Relaxed surfaces of Mn4Cu2Ga2N (P4/mmm)

Miller indices refer to the conventional cell with roughly a = 3.8 Å, c = 7.5 Å. A slab's termination, or an adsorbate's site, needn't be the most stable one. Unless it was free, the lattice is the bulk crystal's, which may come from another functional.

A (112) slab (12 Cu, 12 Ga, 24 Mn and 6 N atoms, net moment 1.1 μB), relaxed in r2SCAN with the first 18 atoms held:
54
Lattice="5.5631 0 0 0 9.3273 0 0 0 26.5733" pbc="T T F"
N 2.732 7.555 11.574
Mn 0.028 4.29 12.589
Ga 2.78 4.281 12.583
Cu 1.396 2.087 12.682
Cu 4.178 2.086 12.683
Mn 4.166 6.746 12.688
Mn 1.384 6.754 12.677
Mn 2.809 9.21 12.776
Ga 5.562 9.22 12.782
N 5.514 5.946 13.791
Mn 2.809 2.681 14.806
Ga 5.562 2.672 14.8
Cu 1.396 0.477 14.9
Cu 4.178 0.478 14.899
Mn 1.384 5.137 14.905
Mn 4.166 5.145 14.894
Mn 0.028 7.601 14.993
Ga 2.78 7.61 14.999
N 2.834 1.487 7.277
Mn 1.456 0.621 8.126
Mn 4.219 0.628 8.094
Ga 2.767 7.44 8.127
Mn 5.544 7.441 8.106
Mn 2.766 3.077 8.23
Cu 4.131 5.301 8.334
Ga 5.549 3.244 8.361
Cu 1.399 5.286 8.36
N 5.543 9.124 9.283
Mn 2.801 5.88 10.409
Ga 5.556 5.893 10.416
Mn 1.387 8.324 10.436
Mn 4.163 8.378 10.438
Mn 0.028 1.458 10.505
Cu 1.418 3.663 10.491
Cu 4.159 3.658 10.478
Ga 2.778 1.488 10.576
N 2.74 4.331 16.024
Mn 0.04 1.08 17.032
Ga 2.795 1.056 17.026
Mn 1.397 3.55 17.14
Mn 4.19 3.518 17.131
Cu 1.382 8.206 17.102
Cu 4.194 8.209 17.107
Ga 0.001 5.982 17.182
Mn 2.797 6.005 17.203
N 5.549 2.716 18.282
Cu 4.146 6.532 19.269
Cu 1.369 6.579 19.254
Mn 2.775 8.749 19.278
Ga 5.535 8.662 19.338
Mn 4.182 1.837 19.372
Mn 1.555 1.882 19.376
Mn 0.002 4.385 19.493
Ga 2.776 4.367 19.519

A (100) slab (12 Cu, 12 Ga, 24 Mn and 6 N atoms), relaxed in r2SCAN with the first 18 atoms held:
54
Lattice="7.808 0 0 0 7.5486 0 0 0 24.077" pbc="T T F"
N 0.024 3.774 11.044
N 3.928 3.774 11.044
Cu 2.015 0 11.082
Cu 5.919 0 11.082
Mn 0.079 1.729 11.098
Mn 3.983 1.729 11.098
Mn 2.011 3.774 11.069
Mn 5.915 3.774 11.069
Mn 0.079 5.82 11.098
Mn 3.983 5.82 11.098
Cu 0.093 0 13.033
Cu 3.997 0 13.033
Ga 2.04 1.717 13.029
Ga 5.944 1.717 13.029
Mn 0.08 3.774 13.03
Mn 3.984 3.774 13.03
Ga 2.04 5.831 13.029
Ga 5.944 5.831 13.029
N 0.014 3.774 7.065
N 3.918 3.774 7.065
Mn 0.016 1.722 7.2
Mn 3.92 1.722 7.2
Mn 1.991 3.774 7.163
Mn 5.895 3.774 7.163
Mn 0.016 5.827 7.2
Mn 3.92 5.827 7.2
Cu 1.974 0 7.53
Cu 5.878 0 7.53
Mn 0.015 3.774 9.121
Mn 3.919 3.774 9.121
Cu 0.043 0 9.183
Cu 3.947 0 9.183
Ga 1.985 1.822 9.175
Ga 5.889 1.822 9.175
Ga 1.985 5.727 9.175
Ga 5.889 5.727 9.175
Cu 2.046 0 14.92
Cu 5.95 0 14.92
Mn 0.102 1.756 14.96
Mn 4.006 1.756 14.96
N 0.084 3.774 14.969
Mn 2.069 3.774 15.034
N 3.988 3.774 14.969
Mn 5.973 3.774 15.034
Mn 0.102 5.793 14.96
Mn 4.006 5.793 14.96
Cu 0.095 0 16.807
Cu 3.999 0 16.807
Ga 2.051 1.657 16.907
Ga 5.955 1.657 16.907
Ga 2.051 5.892 16.907
Ga 5.955 5.892 16.907
Mn 0.117 3.774 17.127
Mn 4.021 3.774 17.127

A (001) slab (8 Cu, 8 Ga, 16 Mn and 4 N atoms), relaxed in r2SCAN with the first 18 atoms held:
36
Lattice="5.4787 0 0 0 5.5631 0 0 0 27.3315" pbc="T T F"
Mn 0 0.028 10.597
Ga 0 2.78 10.586
Mn 2.739 2.809 10.597
Ga 2.739 5.562 10.586
Mn 1.376 1.384 12.643
Mn 4.103 1.384 12.643
N 2.739 2.732 12.643
Mn 1.363 4.166 12.643
Mn 4.116 4.166 12.643
N 0 5.514 12.643
Mn 0 0.028 14.689
Ga 0 2.78 14.7
Mn 2.739 2.809 14.689
Ga 2.739 5.562 14.7
Cu 1.369 1.396 16.417
Cu 4.109 1.396 16.417
Cu 1.37 4.178 16.417
Cu 4.109 4.178 16.417
Mn 0 0.02 7.142
Mn 2.739 2.801 7.142
Ga 2.739 0.008 7.271
Ga 0 2.79 7.271
Cu 1.372 1.399 8.896
Cu 4.107 1.399 8.896
Cu 1.367 4.181 8.896
Cu 4.111 4.181 8.896
Mn 0 0.017 18.145
Ga 2.739 0.008 18.119
Ga 0 2.789 18.119
Mn 2.739 2.798 18.145
Mn 1.373 1.385 20.163
Mn 4.106 1.385 20.163
Mn 1.366 4.166 20.164
Mn 4.113 4.166 20.164
N 2.739 2.764 20.273
N 0 5.545 20.272

A (111) slab (20 Cu, 20 Ga, 40 Mn and 10 N atoms), relaxed in r2SCAN:
90
Lattice="5.5631 0 0 0 16.0606 0 0 0 27.1676" pbc="T T F"
Mn 0.99 3.891 7.383
Mn 0.202 11.901 7.419
Ga 4.8 9.474 7.517
Ga 1.867 1.497 7.598
Mn 1.978 9.701 7.622
Mn 4.72 1.673 7.675
N 4.784 3.591 8.319
N 1.919 11.613 8.305
Cu 0.58 7.609 8.407
Cu 3.411 7.644 8.426
Cu 0.577 15.607 8.397
Cu 3.267 15.686 8.402
Mn 4.767 5.48 9.016
Ga 1.979 5.68 9.031
Mn 1.964 13.493 9.017
Ga 4.693 13.739 9.001
Mn 3.194 3.245 9.309
Mn 3.64 11.24 9.275
Mn 0.434 3.032 9.828
Mn 0.83 11.073 9.855
Ga 4.739 0.701 10.213
Mn 1.955 0.734 10.262
Ga 1.956 8.681 10.253
Mn 4.781 8.772 10.275
N 1.962 2.676 10.907
N 4.711 10.714 10.89
Cu 3.35 14.702 10.939
Cu 0.564 6.651 10.971
Cu 3.377 6.663 10.95
Cu 0.579 14.692 10.959
Mn 2.004 4.587 11.612
Ga 4.769 4.615 11.639
Mn 4.736 12.615 11.614
Ga 1.931 12.673 11.688
Mn 3.225 10.31 12.035
Mn 3.502 2.265 12.071
Mn 0.722 2.17 12.361
Mn 0.458 10.204 12.377
Ga 4.759 7.829 12.802
Mn 2 7.858 12.817
Ga 1.956 15.845 12.827
Mn 4.769 15.89 12.809
N 4.718 1.751 13.51
Cu 0.606 5.759 13.535
Cu 3.388 5.771 13.489
N 1.937 9.779 13.514
Cu 0.55 13.79 13.522
Cu 3.331 13.8 13.503
Ga 1.977 3.701 14.223
Mn 4.782 3.671 14.208
Mn 1.987 11.701 14.216
Ga 4.738 11.746 14.197
Mn 3.239 1.326 14.647
Mn 3.503 9.36 14.663
Mn 0.443 1.22 14.99
Mn 0.721 9.265 14.954
Ga 4.712 14.917 15.336
Ga 1.987 6.914 15.385
Mn 4.785 6.943 15.412
Mn 1.954 14.975 15.41
N 1.929 0.815 16.134
Cu 0.595 4.867 16.074
Cu 3.345 4.879 16.053
N 4.744 8.853 16.118
Cu 0.568 12.888 16.085
Cu 3.361 12.899 16.065
Mn 2 2.757 16.75
Ga 4.738 2.849 16.771
Ga 1.957 10.829 16.811
Mn 4.736 10.796 16.763
Mn 3.611 0.457 17.17
Mn 3.215 8.498 17.196
Mn 0.858 0.29 17.749
Mn 0.412 8.285 17.715
Ga 4.761 5.85 17.993
Mn 1.985 6.05 18.009
Ga 1.911 13.851 18.024
Mn 4.746 14.097 18.007
Cu 0.629 3.886 18.598
Cu 3.361 3.921 18.618
Cu 0.485 11.905 18.622
Cu 3.359 11.984 18.628
N 2.002 7.939 18.705
N 4.701 15.978 18.72
Mn 1.938 9.857 19.349
Mn 4.759 1.829 19.403
Ga 4.648 10.032 19.427
Ga 2.018 2.056 19.507
Mn 3.771 7.639 19.642
Mn 2.983 15.689 19.606

A (111) slab (20 Cu, 20 Ga, 40 Mn and 10 N atoms), relaxed in r2SCAN with the first 36 atoms held:
90
Lattice="5.5631 0 0 0 16.0606 0 0 0 26.5757" pbc="T T F"
N 5.514 1.679 11.009
Cu 1.396 5.694 11.009
Cu 4.178 5.694 11.009
N 2.732 9.709 11.009
Cu 1.396 13.725 11.009
Cu 4.178 13.724 11.009
Mn 0.028 3.602 11.707
Ga 2.78 3.613 11.71
Mn 2.809 11.632 11.707
Ga 5.562 11.643 11.71
Mn 1.384 1.209 12.302
Mn 4.166 1.214 12.29
Mn 1.384 9.244 12.29
Mn 4.166 9.24 12.302
Ga 2.78 6.841 12.882
Mn 0.028 6.852 12.886
Mn 2.809 14.882 12.886
Ga 5.562 14.871 12.882
N 2.732 0.744 13.584
Cu 1.396 4.76 13.584
Cu 4.178 4.76 13.584
N 5.514 8.775 13.584
Cu 1.396 12.79 13.584
Cu 4.178 12.79 13.584
Mn 2.809 2.668 14.282
Ga 5.562 2.678 14.286
Mn 0.028 10.698 14.282
Ga 2.78 10.709 14.286
Mn 1.384 0.279 14.865
Mn 4.166 0.275 14.877
Mn 1.384 8.305 14.877
Mn 4.166 8.31 14.865
Mn 2.809 5.917 15.461
Ga 5.562 5.907 15.457
Mn 0.028 13.948 15.461
Ga 2.78 13.937 15.457
Mn 1.295 3.035 7.176
Mn 4.332 2.995 7.196
Mn 1.55 11.025 7.196
Mn 4.076 11.065 7.176
Ga 5.525 0.659 7.629
Ga 2.744 8.689 7.629
Mn 2.75 0.659 7.716
Mn 5.532 8.689 7.716
N 2.748 2.624 8.404
N 5.53 10.654 8.404
Cu 1.411 6.642 8.479
Cu 4.105 6.669 8.463
Cu 1.323 14.699 8.463
Cu 4.192 14.673 8.479
Ga 5.538 4.63 8.984
Ga 2.757 12.661 8.984
Mn 2.789 4.537 9.127
Mn 0.007 12.567 9.127
Mn 1.409 2.149 9.742
Mn 4.19 10.179 9.742
Mn 4.15 2.115 9.758
Mn 1.368 10.145 9.758
Mn 2.789 7.781 10.315
Ga 5.559 7.784 10.316
Mn 0.007 15.811 10.315
Ga 2.778 15.814 10.316
Cu 4.196 3.855 16.142
Cu 1.414 11.885 16.142
Cu 1.376 3.863 16.153
N 2.754 7.831 16.163
Cu 4.158 11.893 16.153
N 5.536 15.862 16.163
Mn 0.036 1.743 16.778
Ga 2.784 1.699 16.802
Ga 0.003 9.729 16.802
Mn 2.818 9.773 16.778
Mn 1.468 7.359 17.543
Mn 4.249 15.389 17.543
Mn 4.15 7.33 17.56
Mn 1.369 15.36 17.56
Ga 2.75 4.931 18.058
Ga 5.532 12.962 18.058
Mn 5.558 5.055 18.207
Mn 2.776 13.085 18.207
Cu 1.444 2.89 18.612
Cu 4.094 2.918 18.586
Cu 1.313 10.948 18.586
Cu 4.225 10.92 18.612
N 0.011 6.946 18.715
N 2.792 14.977 18.715
Ga 5.52 1.052 19.328
Ga 2.739 9.082 19.328
Mn 2.76 0.731 19.445
Mn 5.542 8.761 19.445

A (101) slab (16 Cu, 16 Ga, 32 Mn and 8 N atoms), relaxed in r2SCAN with the first 30 atoms held:
72
Lattice="7.808 0 0 3.8443 8.4982 0 0 0 28.2823" pbc="T T F"
Cu 3.997 4.014 11.533
Cu 7.901 4.014 11.533
Mn 5.915 8.269 11.521
Mn 9.819 8.269 11.521
Ga 5.944 5.541 12.318
Ga 9.848 5.541 12.318
Mn 4.043 1.575 12.487
Mn 7.947 1.575 12.487
Cu 2.075 3.117 13.267
Cu 5.979 3.117 13.267
Mn 3.984 7.368 13.263
Mn 7.888 7.368 13.263
Mn 4.043 4.646 14.075
Mn 7.947 4.646 14.075
Ga 2.1 0.698 14.208
Ga 6.004 0.698 14.208
Cu 4.057 2.221 15
Cu 7.961 2.221 15
N 3.988 6.488 14.966
Mn 5.975 6.476 14.989
N 7.892 6.488 14.966
Mn 9.879 6.476 14.989
Ga 2.1 3.748 15.785
Ga 6.004 3.748 15.785
Mn 4.043 8.28 15.954
Mn 7.947 8.28 15.954
Cu 2.135 1.324 16.734
Cu 6.039 1.324 16.734
Mn 4.044 5.575 16.731
Mn 7.948 5.575 16.731
Mn 3.929 8.088 7.249
Ga 9.852 4.558 7.45
N 7.887 1.473 7.918
Mn 2.111 1.558 7.915
Mn 5.933 1.429 7.973
N 4.012 1.601 8.038
Cu 3.99 5.737 8.24
Cu 7.845 5.757 8.301
Ga 5.912 7.267 8.816
Ga 9.787 7.28 8.821
Mn 7.9 3.284 8.89
Mn 3.976 3.287 8.993
Mn 3.965 0.517 9.659
Mn 7.926 0.655 9.779
Cu 5.915 4.863 9.779
Cu 9.83 4.868 9.945
Mn 4.003 6.44 10.647
Ga 2.035 2.455 10.722
Ga 5.956 2.482 10.694
Mn 7.874 6.434 10.671
N 3.933 8.287 11.504
N 7.832 8.283 11.478
Mn 7.977 2.886 17.55
Mn 4.097 2.875 17.564
Ga 6.011 7.344 17.596
Ga 9.887 7.382 17.63
Cu 7.979 0.456 18.371
Mn 9.937 4.718 18.402
Cu 4.157 0.488 18.503
Mn 6.017 4.632 18.506
N 4.045 4.747 18.467
N 7.929 4.717 18.457
Ga 2.147 2.022 19.254
Ga 6 2.042 19.441
Mn 7.93 6.488 19.445
Mn 4.108 6.538 19.479
Cu 6.036 8.194 19.86
Cu 9.896 8.082 20.022
Mn 3.91 3.741 20.324
Mn 8.162 3.693 20.292
Mn 8.008 0.969 20.883
Ga 9.913 5.727 20.96

A (101) slab (16 Cu, 16 Ga, 32 Mn and 8 N atoms), relaxed in r2SCAN with the first 26 atoms held:
72
Lattice="7.808 0 0 3.8443 8.4982 0 0 0 27.3906" pbc="T T F"
Ga 5.885 7.334 11.426
Ga 9.789 7.334 11.426
Mn 3.983 3.368 11.595
Mn 7.887 3.368 11.595
Mn 3.984 0.663 12.372
Mn 7.888 0.663 12.372
Cu 5.919 4.91 12.375
Cu 9.823 4.91 12.375
Mn 3.983 6.439 13.183
Mn 7.887 6.439 13.183
Ga 2.04 2.491 13.316
Ga 5.944 2.491 13.316
Cu 3.997 4.014 14.109
Cu 7.901 4.014 14.109
N 3.928 8.281 14.075
Mn 5.915 8.269 14.097
N 7.832 8.281 14.075
Mn 9.819 8.269 14.097
Ga 5.944 5.541 14.893
Ga 9.848 5.541 14.893
Mn 4.043 1.575 15.062
Mn 7.947 1.575 15.062
Cu 2.075 3.117 15.843
Cu 5.979 3.117 15.843
Mn 3.984 7.368 15.839
Mn 7.888 7.368 15.839
Mn 2.02 3.162 7.027
Mn 5.924 3.162 7.027
N 3.948 3.361 7.118
N 7.852 3.361 7.118
Cu 3.881 7.581 7.544
Cu 7.785 7.581 7.544
Ga 1.991 0.548 8.024
Ga 5.895 0.548 8.024
Mn 3.915 5.044 8.09
Mn 7.819 5.044 8.09
Mn 3.93 2.27 8.741
Mn 7.834 2.27 8.741
Cu 5.856 6.631 8.897
Cu 9.76 6.631 8.897
Ga 1.984 4.239 9.833
Ga 5.888 4.239 9.833
Mn 3.931 8.214 9.859
Mn 7.835 8.214 9.859
Mn 2.013 1.602 10.63
N 3.934 1.578 10.592
Mn 5.917 1.602 10.63
N 7.838 1.578 10.592
Cu 3.943 5.768 10.633
Cu 7.847 5.768 10.633
Ga 2.097 0.67 16.734
Ga 6.001 0.67 16.734
Mn 4.024 4.663 16.692
Mn 7.928 4.663 16.692
Cu 4.055 2.23 17.516
Cu 7.959 2.23 17.516
N 3.973 6.517 17.559
Mn 5.959 6.473 17.575
N 7.877 6.517 17.559
Mn 9.863 6.473 17.575
Ga 2.093 3.822 18.493
Ga 5.997 3.822 18.493
Mn 4.024 8.291 18.541
Mn 7.928 8.291 18.541
Cu 2.118 1.363 19.155
Cu 6.022 1.363 19.155
Mn 4.04 5.555 19.477
Mn 7.944 5.555 19.477
Mn 4.066 2.685 20.049
Mn 7.97 2.685 20.049
Ga 5.957 7.543 20.094
Ga 9.861 7.543 20.094

A (310) slab (20 Cu, 20 Ga, 40 Mn and 10 N atoms), relaxed in r2SCAN with the first 32 atoms held:
90
Lattice="7.5486 0 0 0 12.402 0 0 0 26.5796" pbc="T T F"
Ga 1.717 3.632 11.449
Ga 5.831 3.632 11.449
N 3.774 9.876 11.428
Mn 1.729 9.807 11.462
Mn 5.82 9.807 11.462
Cu 0 5.478 12.066
Mn 3.774 5.492 12.067
Cu 0 11.68 12.067
Mn 3.774 11.687 12.055
Mn 1.729 1.11 12.691
Mn 5.82 1.11 12.691
N 3.774 1.179 12.657
Ga 1.717 7.337 12.678
Ga 5.831 7.337 12.678
Cu 0 2.983 13.295
Mn 3.774 2.991 13.284
Cu 0 9.184 13.295
Mn 3.774 9.198 13.296
Mn 1.729 4.816 13.919
Mn 5.82 4.816 13.919
N 3.774 4.885 13.885
Ga 1.717 11.043 13.907
Ga 5.831 11.043 13.907
Cu 0 0.488 14.524
Mn 3.774 0.501 14.524
Cu 0 6.689 14.524
Mn 3.774 6.697 14.513
Ga 1.717 2.347 15.135
Ga 5.831 2.347 15.135
Mn 1.729 8.521 15.148
Mn 5.82 8.521 15.148
N 3.774 8.59 15.114
Cu 0 3.005 7.422
Mn 3.774 9.144 7.495
N 3.774 11.129 7.682
Ga 1.534 4.885 7.794
Ga 6.015 4.885 7.794
Mn 1.728 11.137 7.819
Mn 5.821 11.137 7.819
Mn 3.774 6.538 8.111
Mn 3.774 0.533 8.333
Cu 0 0.593 8.518
Cu 0 6.74 8.545
N 3.774 2.396 8.92
Ga 1.643 8.621 8.905
Ga 5.905 8.621 8.905
Mn 1.775 2.405 9.027
Mn 5.774 2.405 9.027
Mn 3.774 4.221 9.426
Cu 0 10.493 9.62
Mn 3.774 10.571 9.67
Cu 0 4.247 9.772
N 3.774 6.117 10.145
Ga 1.762 12.338 10.242
Ga 5.787 12.338 10.242
Mn 1.767 6.11 10.252
Mn 5.781 6.11 10.252
Mn 3.774 7.979 10.713
Mn 3.774 1.817 10.845
Cu 0 7.989 10.831
Cu 0 1.754 10.86
Cu 0 4.186 15.751
Mn 3.774 4.187 15.771
Cu 0 10.378 15.767
Mn 3.774 10.4 15.802
Ga 1.833 6.047 16.331
Ga 5.715 6.047 16.331
Mn 1.762 12.249 16.315
Mn 5.786 12.249 16.315
N 3.774 12.313 16.314
Mn 3.774 1.718 16.83
Cu 0 1.707 16.897
Cu 0 7.896 16.904
Mn 3.774 7.997 17.079
Ga 1.842 9.904 17.607
Ga 5.706 9.904 17.607
N 3.774 3.536 17.657
Mn 1.689 3.566 17.678
Mn 5.86 3.566 17.678
Cu 0 5.607 17.889
Cu 0 11.668 18.098
Mn 3.774 5.389 18.178
Mn 3.774 11.758 18.37
Ga 1.606 1.078 18.735
Ga 5.943 1.078 18.735
N 3.774 7.19 18.821
Mn 1.811 7.385 18.788
Mn 5.738 7.385 18.788
Cu 0 9.267 18.954
Mn 3.774 2.316 19.384

A (310) slab (20 Cu, 20 Ga, 40 Mn and 10 N atoms, net moment 1 μB), relaxed in r2SCAN with the first 32 atoms held:
90
Lattice="7.5486 0 0 0 12.402 0 0 0 26.5674" pbc="T T F"
Ga 1.717 3.632 11.438
Ga 5.831 3.632 11.438
N 3.774 9.876 11.416
Mn 1.729 9.807 11.45
Mn 5.82 9.807 11.45
Mn 3.774 11.687 12.044
Cu 0 5.478 12.055
Mn 3.774 5.492 12.055
Cu 0 11.68 12.055
N 3.774 1.179 12.645
Mn 1.729 1.11 12.679
Mn 5.82 1.11 12.679
Ga 1.717 7.337 12.666
Ga 5.831 7.337 12.666
Cu 0 2.983 13.284
Mn 3.774 2.991 13.273
Cu 0 9.184 13.283
Mn 3.774 9.198 13.284
Mn 1.729 4.816 13.908
Mn 5.82 4.816 13.908
N 3.774 4.885 13.874
Ga 1.717 11.043 13.895
Ga 5.831 11.043 13.895
Cu 0 0.488 14.512
Mn 3.774 0.501 14.513
Cu 0 6.689 14.513
Mn 3.774 6.697 14.501
Ga 1.717 2.347 15.124
Ga 5.831 2.347 15.124
Mn 1.729 8.521 15.137
Mn 5.82 8.521 15.137
N 3.774 8.59 15.103
Mn 3.774 3.787 7.261
Cu 0 9.16 7.571
Ga 1.414 4.897 7.652
Ga 6.135 4.897 7.652
Mn 1.82 11.03 7.738
Mn 5.728 11.03 7.738
N 3.774 11.186 7.747
Mn 3.774 6.449 8.225
Mn 3.774 0.581 8.302
Cu 0 6.789 8.434
Cu 0 0.403 8.642
N 3.774 2.503 8.809
Mn 1.68 2.427 8.913
Mn 5.869 2.427 8.913
Ga 1.864 8.54 8.935
Ga 5.684 8.54 8.935
Mn 3.774 10.44 9.558
Cu 0 10.494 9.65
Cu 0 4.263 9.682
Mn 3.774 4.191 9.817
Mn 1.738 6.106 10.244
N 3.774 6.122 10.202
Mn 5.811 6.106 10.244
Ga 1.811 12.33 10.228
Ga 5.737 12.33 10.228
Mn 3.774 7.977 10.722
Mn 3.774 1.748 10.783
Cu 0 1.76 10.839
Cu 0 8.008 10.792
Cu 0 4.197 15.713
Mn 3.774 4.151 15.739
Cu 0 10.371 15.775
Mn 3.774 10.41 15.767
Ga 1.725 6.067 16.333
Ga 5.824 6.067 16.333
Mn 1.766 12.245 16.331
Mn 5.782 12.245 16.331
N 3.774 12.336 16.348
Cu 0 1.743 16.81
Mn 3.774 7.827 16.952
Cu 0 7.972 16.999
Mn 3.774 1.717 17.102
Mn 1.776 3.617 17.596
N 3.774 3.613 17.627
Mn 5.773 3.617 17.596
Ga 1.726 9.844 17.693
Ga 5.822 9.844 17.693
Cu 0 11.708 18.028
Cu 0 5.428 18.083
Mn 3.774 5.425 18.212
Mn 3.774 11.629 18.362
Ga 1.596 1.111 18.754
Ga 5.953 1.111 18.754
Mn 1.723 7.33 18.764
Mn 5.825 7.33 18.764
N 3.774 7.258 18.894
Cu 0 2.949 19.172
Mn 3.774 9.172 19.3

A (114) slab (16 Cu, 16 Ga, 32 Mn and 8 N atoms, net moment 0.9 μB), relaxed in r2SCAN with the first 27 atoms held:
72
Lattice="5.5631 0 0 0 13.3059 0 0 0 27.6298" pbc="T T F"
Mn 2.809 7.519 11.812
Ga 5.562 7.512 11.802
N 5.514 10.935 11.942
Mn 2.809 1.046 12.073
Ga 5.562 1.052 12.082
Cu 1.396 3.155 12.719
Cu 4.178 3.154 12.719
Mn 1.384 9.802 12.723
Mn 4.166 9.813 12.716
Mn 0.028 5.263 13.366
Ga 2.78 5.257 13.356
N 2.732 8.68 13.496
Mn 0.028 12.096 13.627
Ga 2.78 12.102 13.636
Cu 1.396 0.898 14.273
Cu 4.178 0.899 14.273
Mn 4.166 7.546 14.277
Mn 1.384 7.557 14.27
Mn 2.809 3.007 14.92
Ga 5.562 3.001 14.91
N 5.514 6.424 15.05
Mn 2.809 9.84 15.181
Ga 5.562 9.847 15.19
Mn 1.384 5.29 15.831
Mn 4.166 5.301 15.824
Cu 1.396 11.949 15.827
Cu 4.178 11.948 15.828
Mn 0.062 0.907 7.235
Ga 2.835 1.233 7.265
Mn 1.522 3.411 8.1
Mn 4.208 3.428 8.1
Mn 2.865 12.073 8.608
N 5.555 2.204 8.834
Ga 0.087 12.131 8.783
Ga 5.546 5.719 8.901
Mn 2.786 5.644 8.957
Mn 4.19 1.07 9.628
Mn 1.413 1.064 9.656
Cu 1.361 7.648 9.69
Cu 4.183 7.699 9.68
Mn 0.008 9.855 10.12
Ga 2.791 9.759 10.195
N 2.757 13.217 10.39
Mn 0.033 3.329 10.543
Ga 2.787 3.34 10.547
Mn 1.402 12.05 11.142
Cu 1.39 5.415 11.184
Cu 4.189 5.408 11.168
Mn 4.155 12.046 11.156
Ga 2.774 0.73 16.442
Mn 0.017 0.746 16.531
N 2.742 4.148 16.596
Mn 0.024 7.597 16.701
Ga 2.786 7.626 16.721
Mn 1.38 3.038 17.385
Mn 4.167 2.997 17.412
Cu 1.384 9.665 17.443
Cu 4.188 9.659 17.414
Ga 5.561 11.671 17.982
Mn 2.793 11.753 18.146
N 5.555 1.916 18.245
Ga 0.002 5.352 18.246
Mn 2.8 5.352 18.189
Cu 1.406 7.413 18.822
Cu 4.168 7.413 18.825
Mn 1.478 0.743 19.033
Mn 4.247 0.718 19.084
N 2.85 12.955 19.565
Mn 0.007 3.123 19.903
Ga 2.776 3.115 19.891
Cu 1.442 5.238 20.252
Cu 4.113 5.216 20.269
